Relaxed structures from a DFT study of atomic F adsorbed on Si(111), with one F on each top Si atom

They can include metastable forms and reference structures, such as a clean host or a free molecule. Learned potentials proposed many of the starting structures, and made any amorphous part.

A slab (F10H9Si54, net moment 1 μB), relaxed in r2SCAN+rVV10 with the first 27 atoms held:
73
Lattice="11.531 0 0 -5.7655 9.9862 0 0 0 27" pbc="T T F"
H 1.922 1.11 5
H 5.766 1.11 5
H 9.609 1.11 5
H 0 4.438 5
H 3.844 4.438 5
H 7.687 4.438 5
H -1.922 7.767 5
H 1.922 7.767 5
H 5.766 7.767 5
Si 1.922 1.11 6.495
Si 5.766 1.11 6.495
Si 9.609 1.11 6.495
Si 0 4.438 6.495
Si 3.844 4.438 6.495
Si 7.687 4.438 6.495
Si -1.922 7.767 6.495
Si 1.922 7.767 6.495
Si 5.766 7.767 6.495
Si 0 0 7.28
Si 3.844 0 7.28
Si 7.687 0 7.28
Si -1.922 3.329 7.28
Si 1.922 3.329 7.28
Si 5.766 3.329 7.28
Si -3.844 6.657 7.28
Si 0 6.657 7.28
Si 3.844 6.657 7.28
Si 3.844 0.014 9.638
Si 7.694 0.005 9.629
Si 1.923 3.323 9.624
Si 5.768 3.327 9.64
Si 9.608 3.321 9.629
Si -0.011 6.663 9.603
Si 3.85 6.659 9.624
Si 7.675 6.65 9.638
Si -5.761 9.983 9.63
Si 0.004 2.216 10.416
Si 7.689 2.218 10.439
Si -1.916 5.545 10.391
Si 1.917 5.551 10.358
Si -3.837 8.873 10.417
Si 0.006 8.873 10.391
Si 3.849 8.875 10.416
Si 3.845 2.237 10.453
Si 5.751 5.538 10.453
Si -1.866 5.536 12.731
Si 1.909 5.555 12.671
Si 0.038 8.834 12.731
Si 0.009 2.2 12.772
Si 3.84 2.2 12.822
Si 7.678 2.224 12.803
Si 5.781 5.561 12.822
Si -3.813 8.859 12.773
Si 3.864 8.878 12.772
Si 5.777 1.042 13.531
Si 9.609 1.109 13.537
Si 0.056 4.421 13.508
Si 7.752 4.462 13.531
Si -1.881 7.743 13.513
Si 1.965 7.727 13.508
Si 1.92 1.083 13.551
Si 5.787 7.782 13.551
Si 4.306 4.171 14.02
F 3.178 4.822 14.957
F 5.784 0.9 15.125
F 9.627 1.099 15.138
F 0.054 4.458 15.106
F 7.878 4.527 15.125
F -1.875 7.74 15.114
F 1.931 7.71 15.106
F 1.898 1.078 15.153
F 5.289 3.604 15.154
F 5.781 7.804 15.153
